Relaxed crystal structures

CdAlSbTe (R3m), no spin, relaxed in r2SCAN+rVV10:
{"group": "R3m", "cell": {"a": 4.445, "c": 44.402}, "sites": [["Cd", "3a", 0, 0, 0], ["Sb", "3a", 0, 0, 0.0625], ["Al", "3a", 0, 0, 0.7475], ["Sb", "3a", 0, 0, 0.8083], ["Al", "3a", 0, 0, 0.4933], ["Te", "3a", 0, 0, 0.5531], ["Cd", "3a", 0, 0, 0.2454], ["Te", "3a", 0, 0, 0.3073]]}

NdGaSb2 (I-42d), relaxed in r2SCANh:
{"group": "I-42d", "cell": {"a": 4.336, "c": 45.424}, "sites": [["Nd", "8c", 0, 0, 0.1933], ["Ga", "8d", 0.1537, 0.25, 0.125], ["Sb", "4a", 0, 0, 0], ["Sb", "4b", 0, 0, 0.5], ["Sb", "8c", 0, 0, 0.3307]]}

KInSb4 (Pnma), relaxed in r2SCAN+rVV10:
{"group": "Pnma", "cell": {"a": 10.653, "b": 4.291, "c": 18.274}, "sites": [["K", "4c", 0.1859, 0.25, 0.0638], ["In", "4c", 0.3097, 0.25, 0.8682], ["Sb", "4c", 0.0358, 0.25, 0.5482], ["Sb", "4c", 0.3502, 0.25, 0.4045], ["Sb", "4c", 0.3765, 0.25, 0.7183], ["Sb", "4c", 0.4459, 0.25, 0.2597]]}
